Relaxed structures from a DFT study of Os-Al divacancy in OsAl (Pm-3m)

They can include metastable forms and reference structures, such as a clean host or a free molecule. Learned potentials proposed many of the starting structures, and made any amorphous part.

A periodic cell (53 Al and 53 Os atoms), relaxed in r2SCAN:
106
Lattice="8.993 8.993 0 8.993 0 8.993 8.993 -8.993 0" pbc="T T T"
Al 8.963 -5.976 0.028
Al 14.998 -2.982 0.001
Al 8.982 0.008 0.009
Al 11.996 0.012 0.008
Al 3.035 3.011 0.023
Al 6.003 2.997 0.03
Al 14.974 2.999 0.022
Al 11.993 5.976 0.001
Os 16.578 -1.407 1.406
Os 10.477 -7.489 1.478
Os 7.488 -4.491 1.503
Os 10.491 -4.541 1.501
Os 13.493 -4.475 1.499
Os 4.476 -1.496 1.496
Os 7.494 -1.517 1.497
Os 10.494 -1.525 1.469
Os 13.487 -1.51 1.491
Os 4.474 1.484 1.498
Os 7.489 1.491 1.502
Os 10.491 1.504 1.498
Os 13.499 1.494 1.505
Os 16.467 1.488 1.517
Os 7.492 4.511 1.498
Os 10.495 4.495 1.498
Os 13.493 4.506 1.497
Os 10.499 7.491 1.496
Al 12.025 -5.982 3.02
Al 5.992 -2.989 2.998
Al 9.007 -2.984 3
Al 11.974 -2.985 3
Al 15.013 -2.966 2.971
Al 17.983 -2.982 2.985
Al 5.999 -0.01 2.992
Al 8.998 -0.017 2.988
Al 11.979 -0.017 2.987
Al 14.995 -0.026 2.989
Al 18.006 -0.011 3.031
Al 20.971 -0.014 3.015
Al 6 2.995 2.991
Al 8.961 2.997 2.987
Al 12.014 2.996 2.989
Al 14.974 3.012 3.01
Al 17.962 2.999 3.01
Al 11.993 5.988 3.007
Os 13.498 -7.504 4.485
Os 10.49 -4.499 4.496
Os 13.504 -4.478 4.48
Os 16.485 -4.475 4.491
Os 7.494 -1.496 4.515
Os 10.494 -1.478 4.54
Os 13.489 -1.492 4.495
Os 16.492 -1.51 4.497
Os 19.489 -1.53 4.525
Os 7.493 1.484 4.516
Os 10.491 1.525 4.483
Os 13.492 1.48 4.492
Os 16.479 1.494 4.484
Os 19.485 1.506 4.493
Os 10.489 4.469 4.488
Os 13.481 4.505 4.503
Os 16.487 4.506 4.491
Os 13.482 7.485 4.502
Al 11.996 -5.994 5.988
Al 14.963 -5.982 5.959
Al 12.006 -3.025 5.978
Al 14.984 -2.985 6.009
Al 18.008 -3.036 6.024
Al 20.952 -3.041 6.024
Al 9.019 0.034 6.003
Al 11.979 0.044 6.005
Al 14.997 -0.017 6.005
Al 17.976 0.012 5.988
Al 20.99 0.017 5.986
Al 23.962 -0.014 6.006
Al 8.967 3.011 5.956
Al 12.01 2.987 5.973
Al 14.995 2.996 5.97
Al 17.985 2.995 5.995
Al 14.977 5.988 5.991
Al 17.983 5.976 5.991
Os 16.506 -7.489 7.506
Os 13.488 -4.499 7.494
Os 16.483 -4.541 7.492
Os 10.473 -1.5 7.511
Os 13.444 -1.478 7.49
Os 16.515 -1.525 7.49
Os 19.487 -1.46 7.489
Os 22.452 -1.53 7.488
Os 13.501 1.525 7.493
Os 16.486 1.504 7.492
Os 19.485 1.507 7.492
Os 22.484 1.506 7.492
Os 13.496 4.469 7.495
Os 16.485 4.495 7.489
Os 19.488 4.49 7.489
Os 16.487 7.491 7.484
Os 9.16 0.18 8.823
Al 14.984 -2.984 8.977
Al 18.009 -3.033 8.968
Al 20.953 -3.036 8.969
Al 11.981 0.034 8.965
Al 14.996 -0.017 8.986
Al 23.946 -0.011 8.971
Al 17.985 2.995 8.992
Al 20.982 2.995 8.992
Al 17.99 5.959 8.987

A periodic cell (53 Al and 53 Os atoms), relaxed in r2SCAN:
106
Lattice="8.993 8.993 0 8.993 0 8.993 8.993 -8.993 0" pbc="T T T"
Al 11.987 -6.002 0.03
Al 5.985 -2.99 0.025
Al 2.979 0.019 0.024
Al 11.983 -0.012 0.012
Al 11.987 3.006 0.013
Al 5.992 5.987 0.005
Os 10.424 7.537 1.43
Os 7.508 -4.551 1.484
Os 10.498 -4.463 1.504
Os 13.468 -4.509 1.5
Os 4.465 -1.483 1.498
Os 7.496 -1.494 1.495
Os 10.498 -1.507 1.504
Os 13.504 -1.498 1.499
Os 16.483 -1.505 1.502
Os 4.528 1.496 1.496
Os 7.501 1.496 1.491
Os 10.489 1.501 1.494
Os 13.512 1.495 1.478
Os 16.49 1.49 1.494
Os 7.492 4.495 1.5
Os 10.497 4.497 1.502
Os 13.493 4.498 1.5
Al 11.975 -8.973 2.981
Al 9.024 -6.002 2.993
Al 11.976 -6.03 2.982
Al 14.984 -5.982 3
Al 6.013 -2.991 2.978
Al 8.966 -2.99 3.006
Al 12.003 -2.99 3.009
Al 14.983 -3.019 3.002
Al 5.989 -0.026 3.002
Al 9.006 -0.012 2.989
Al 11.985 0.014 2.991
Al 14.975 -0.011 3.009
Al 18.011 0.019 2.978
Al 9.008 3.006 2.993
Al 11.991 2.983 2.997
Al 14.959 3.018 3.025
Al 8.987 5.987 3
Al 11.981 6.002 2.987
Os 13.489 -7.498 4.495
Os 10.494 -4.509 4.474
Os 13.489 -4.508 4.495
Os 16.485 -4.509 4.516
Os 7.494 -1.483 4.527
Os 10.493 -1.498 4.509
Os 13.489 -1.5 4.495
Os 16.485 -1.498 4.481
Os 19.485 -1.483 4.464
Os 7.496 1.496 4.463
Os 10.472 1.495 4.518
Os 13.489 1.494 4.495
Os 16.506 1.495 4.473
Os 19.483 1.496 4.527
Os 10.494 4.498 4.499
Os 13.489 4.522 4.495
Os 16.485 4.498 4.492
Os 13.489 7.487 4.495
Al 15.003 -8.973 6.009
Al 11.994 -5.982 5.99
Al 15.003 -6.029 6.009
Al 17.954 -6.002 5.998
Al 8.999 -3.006 5.991
Al 11.996 -3.019 5.989
Al 14.975 -2.99 5.981
Al 18.012 -2.99 5.984
Al 20.966 -2.991 6.012
Al 8.968 0.019 6.013
Al 12.003 -0.012 5.981
Al 14.994 0.014 6
Al 17.972 -0.012 6.002
Al 20.989 -0.026 5.988
Al 12.019 3.018 5.965
Al 14.988 2.983 5.994
Al 17.971 3.006 5.997
Al 14.998 6.002 6.003
Os 19.471 -4.551 7.506
Os 13.51 -4.509 7.491
Os 16.48 -4.463 7.486
Os 10.496 -1.505 7.489
Os 13.475 -1.498 7.491
Os 16.481 -1.507 7.487
Os 19.483 -1.495 7.495
Os 22.514 -1.483 7.492
Os 10.488 1.49 7.496
Os 13.467 1.495 7.512
Os 16.49 1.501 7.496
Os 19.478 1.496 7.499
Os 22.451 1.496 7.494
Os 13.486 4.498 7.491
Os 16.482 4.497 7.488
Os 19.487 4.495 7.49
Os 16.555 7.537 7.56
Os 17.986 -8.769 8.992
Al 14.992 -6.002 8.96
Al 17.986 -6.012 8.992
Al 11.994 -3.006 8.986
Al 17.986 -2.994 8.992
Al 20.994 -2.99 8.965
Al 14.996 -0.012 8.978
Al 17.986 -0.004 8.992
Al 24 0.019 8.966
Al 14.991 3.006 8.977
Al 17.986 2.995 8.992
Al 17.986 5.959 8.992

A periodic cell (53 Al and 53 Os atoms), relaxed in r2SCAN:
106
Lattice="8.993 8.993 0 8.993 0 8.993 8.993 -8.993 0" pbc="T T T"
Os 0.076 0.076 0.002
Os 7.513 -4.543 1.496
Os 10.488 -4.484 1.474
Os 13.482 -4.504 1.508
Os 4.45 -1.479 1.496
Os 7.483 -1.51 1.51
Os 10.489 -1.497 1.496
Os 13.505 -1.503 1.508
Os 16.522 -1.464 1.483
Os 4.509 1.495 1.474
Os 7.495 1.496 1.496
Os 10.486 1.493 1.491
Os 13.485 1.499 1.495
Os 16.48 1.498 1.485
Os 7.49 4.512 1.508
Os 10.492 4.492 1.495
Os 13.496 4.503 1.5
Os 10.491 7.488 1.485
Al 11.96 -6.026 2.949
Al 11.972 -8.963 2.978
Al 9.023 -6.014 2.978
Al 5.995 -2.998 2.989
Al 8.991 -2.989 3.008
Al 11.98 -2.987 3.004
Al 14.981 -3.005 3.003
Al 6.003 -0.002 3.008
Al 8.979 -0.014 2.991
Al 11.998 -0.013 2.987
Al 14.972 0.01 3.008
Al 18.033 0.047 2.956
Al 6.005 2.987 3.004
Al 8.98 3.006 2.987
Al 12 3.007 2.982
Al 14.961 2.998 3.02
Al 9.003 5.979 3.008
Al 11.991 5.968 3.02
Os 13.461 -7.492 4.468
Os 10.494 -4.525 4.468
Os 13.483 -4.503 4.479
Os 16.489 -4.501 4.507
Os 7.496 -1.497 4.529
Os 10.491 -1.476 4.527
Os 13.485 -1.497 4.507
Os 16.489 -1.497 4.462
Os 19.484 -1.476 4.463
Os 7.517 1.498 4.527
Os 10.497 1.504 4.454
Os 13.461 1.501 4.523
Os 16.51 1.498 4.463
Os 19.49 1.504 4.537
Os 10.494 4.468 4.523
Os 13.483 4.49 4.512
Os 16.489 4.492 4.484
Os 13.485 7.496 4.484
Al 14.972 -8.983 5.983
Al 11.999 -5.987 6.009
Al 14.961 -5.995 5.971
Al 9.003 -3.014 5.983
Al 11.991 -3.025 5.971
Al 14.988 -2.998 6.001
Al 17.984 -2.989 5.983
Al 20.973 -2.987 5.986
Al 9.04 0.048 6.035
Al 11.972 0.03 6.013
Al 14.997 -0.002 5.983
Al 17.972 -0.014 6
Al 20.991 -0.013 6.004
Al 9.023 2.979 6.013
Al 11.96 2.967 6.042
Al 14.999 2.987 5.986
Al 17.973 3.005 6.004
Al 14.982 5.989 5.988
Os 16.481 -7.495 7.506
Os 13.496 -4.49 7.49
Os 16.506 -4.542 7.494
Os 19.481 -4.484 7.517
Os 10.491 -1.505 7.506
Os 13.444 -1.48 7.494
Os 16.476 -1.51 7.481
Os 19.482 -1.497 7.495
Os 22.497 -1.503 7.483
Os 13.502 1.495 7.517
Os 16.489 1.496 7.495
Os 19.479 1.493 7.5
Os 22.478 1.498 7.496
Os 13.482 4.489 7.482
Os 16.483 4.511 7.483
Os 19.485 4.492 7.496
Os 16.523 7.53 7.509
Al 18.061 -6.074 8.991
Al 14.991 -2.995 8.992
Al 17.956 -2.99 8.992
Al 21.01 -2.984 8.992
Al 14.996 -0.03 8.992
Al 17.976 -0.01 8.992
Al 20.98 -0.008 8.992
Al 23.95 -0.01 8.992
Al 11.912 0.075 8.991
Al 12.009 3.015 8.992
Al 15.002 3.024 8.992
Al 17.978 2.994 8.992
Al 20.982 2.996 8.992
Al 23.962 3.009 8.991
Al 14.99 5.997 8.992
Al 17.976 5.964 8.992
Al 20.995 5.976 8.991

A periodic cell (53 Al and 53 Os atoms), relaxed in r2SCAN:
106
Lattice="8.993 8.993 0 8.993 0 8.993 8.993 -8.993 0" pbc="T T T"
Al 11.948 -6.041 0.015
Al 6 -2.997 0.012
Al 14.994 -2.995 0.016
Al 9.002 0.006 0.01
Al 11.984 0.004 0.008
Al 9 2.988 0.008
Al 11.991 2.995 0.008
Al 9.043 -5.999 0.051
Al 2.998 0.048 0.052
Os 16.594 -1.395 1.436
Os 16.472 1.413 1.418
Os 10.409 7.475 1.416
Os 7.509 -4.518 1.5
Os 10.502 -4.471 1.509
Os 13.478 -4.512 1.499
Os 4.478 -1.488 1.5
Os 7.5 -1.497 1.503
Os 10.496 -1.503 1.504
Os 13.489 -1.503 1.503
Os 4.526 1.506 1.51
Os 7.494 1.5 1.504
Os 10.503 1.507 1.511
Os 13.495 1.5 1.504
Os 7.493 4.493 1.503
Os 10.495 4.499 1.503
Os 13.492 4.496 1.508
Al 11.948 -8.982 2.955
Al 9.008 -6.041 2.956
Al 11.977 -6.012 2.985
Al 14.987 -5.983 3.015
Al 5.994 -3.002 2.983
Al 8.985 -2.998 3.006
Al 12.007 -3.003 3.015
Al 15.021 -2.969 2.955
Al 17.975 -3.01 3.011
Al 5.998 -0.012 3.006
Al 9 0.004 2.992
Al 11.99 0.004 2.998
Al 14.979 -0.014 3.011
Al 18.037 0.047 2.998
Al 9 2.994 2.998
Al 11.992 2.996 3
Al 15.014 2.974 2.978
Al 11.97 6.017 2.978
Os 13.477 -7.498 4.485
Os 10.491 -4.512 4.486
Os 13.504 -4.486 4.512
Os 16.474 -4.493 4.504
Os 7.484 -1.512 4.5
Os 10.495 -1.503 4.497
Os 13.496 -1.515 4.504
Os 16.497 -1.492 4.485
Os 19.485 -1.488 4.479
Os 7.494 1.498 4.497
Os 10.496 1.499 4.502
Os 13.492 1.504 4.5
Os 16.502 1.495 4.479
Os 19.494 1.505 4.526
Os 10.5 4.496 4.5
Os 13.493 4.497 4.501
Os 16.484 4.488 4.492
Os 13.483 7.488 4.491
Al 8.969 -0.029 5.941
Al 14.994 -8.981 6.002
Al 12.007 -5.983 5.995
Al 15.021 -6.043 6.029
Al 17.975 -5.986 5.987
Al 9.009 -2.994 6.003
Al 11.948 -2.969 6.029
Al 15 -2.989 6.008
Al 17.997 -2.997 6
Al 20.968 -3.002 5.995
Al 12.004 -0.014 5.987
Al 14.992 0.008 6
Al 17.981 -0.009 6.003
Al 20.991 -0.011 5.999
Al 11.97 2.974 6.021
Al 14.987 2.979 5.995
Al 17.978 3.002 5.999
Al 15.006 6.01 6.014
Os 13.497 -4.494 7.482
Os 16.497 -4.512 7.505
Os 19.485 -4.518 7.51
Os 13.478 -1.493 7.505
Os 16.486 -1.503 7.494
Os 19.489 -1.497 7.501
Os 22.485 -1.512 7.484
Os 10.41 1.413 7.48
Os 13.471 1.495 7.509
Os 16.492 1.499 7.5
Os 19.489 1.5 7.494
Os 22.483 1.499 7.495
Os 13.484 4.487 7.491
Os 16.476 4.496 7.484
Os 19.488 4.493 7.494
Os 16.53 7.536 7.539
Os 16.595 -7.562 7.603
Os 10.429 -1.394 7.604
Al 14.98 -5.986 8.983
Al 12.004 -3.011 8.983
Al 17.981 -2.995 8.989
Al 20.992 -2.999 8.986
Al 14.995 -0.008 8.989
Al 23.925 -0.028 8.969
Al 14.991 3.002 8.985
Al 17.96 5.936 8.968
